Relaxed crystal structures

RbZnGaF6 (Imma), no spin, relaxed in r2SCAN+U:
{"group": "Imma", "cell": {"a": 7.154, "b": 7.305, "c": 10.266}, "sites": [["Rb", "4e", 0, 0.25, 0.6149], ["Ga", "4a", 0, 0, 0], ["Zn", "4c", 0.25, 0.25, 0.25], ["F", "4e", 0, 0.25, 0.943], ["F", "4e", 0, 0.25, 0.3293], ["F", "16j", 0.1881, 0.0428, 0.1228]]}

FeF2 (P42/mnm), relaxed in PBE+U:
{"group": "P4_2/mnm", "cell": {"a": 4.802, "c": 3.353}, "sites": [["Fe", "2a", 0, 0, 0], ["F", "4f", 0.2994, 0.2994, 0]]}

FeF2 (C2/m), relaxed in PBE+U:
{"group": "C2/m", "cell": {"a": 5.244, "b": 9.564, "c": 4.61, "beta": 90.09}, "sites": [["Fe", "2a", 0, 0, 0], ["Fe", "4h", 0, 0.3364, 0.5], ["F", "4i", 0.3192, 0, 0.7463], ["F", "8j", 0.1774, 0.1664, 0.2606]]}

Fe3F8 (C2/m), relaxed in r2SCAN+U:
{"group": "I2/m", "cell": {"a": 6.635, "b": 6.896, "c": 6.118, "beta": 91.33}, "sites": [["Fe", "2a", 0, 0, 0], ["Fe", "4i", 0.4956, 0, 0.7574], ["F", "4g", 0, 0.3161, 0], ["F", "4h", 0, 0.3151, 0.5], ["F", "4i", 0.2141, 0, 0.76], ["F", "4i", 0.2172, 0, 0.228]]}

RbFeF3 (P-1), relaxed in r2SCAN+U:
{"group": "P-1", "cell": {"a": 5.97, "b": 6.011, "c": 10.429, "alpha": 73.59, "beta": 74.42, "gamma": 60.53}, "sites": [["Rb", "2i", 0.1278, 0.1231, 0.6135], ["Rb", "2i", 0.2899, 0.2882, 0.1417], ["Fe", "1a", 0, 0, 0], ["Fe", "1h", 0.5, 0.5, 0.5], ["Fe", "2i", 0.4048, 0.4037, 0.7762], ["F", "2i", 0.149, 0.5995, 0.64], ["F", "2i", 0.196, 0.1972, 0.8851], ["F", "2i", 0.201, 0.7053, 0.8822], ["F", "2i", 0.2981, 0.7936, 0.1231], ["F", "2i", 0.3919, 0.3897, 0.3725], ["F", "2i", 0.3956, 0.8562, 0.3666]]}

NaFe2F6 (Cmmm), relaxed in r2SCAN+U:
{"group": "Cmmm", "cell": {"a": 6.743, "b": 6.885, "c": 9.659}, "sites": [["Na", "4k", 0, 0, 0.3376], ["Fe", "2a", 0, 0, 0], ["Fe", "2c", 0.5, 0, 0.5], ["Fe", "4l", 0, 0.5, 0.1689], ["F", "4h", 0.2229, 0, 0.5], ["F", "4i", 0, 0.2882, 0], ["F", "8n", 0, 0.3187, 0.3384], ["F", "8o", 0.2015, 0, 0.1433]]}
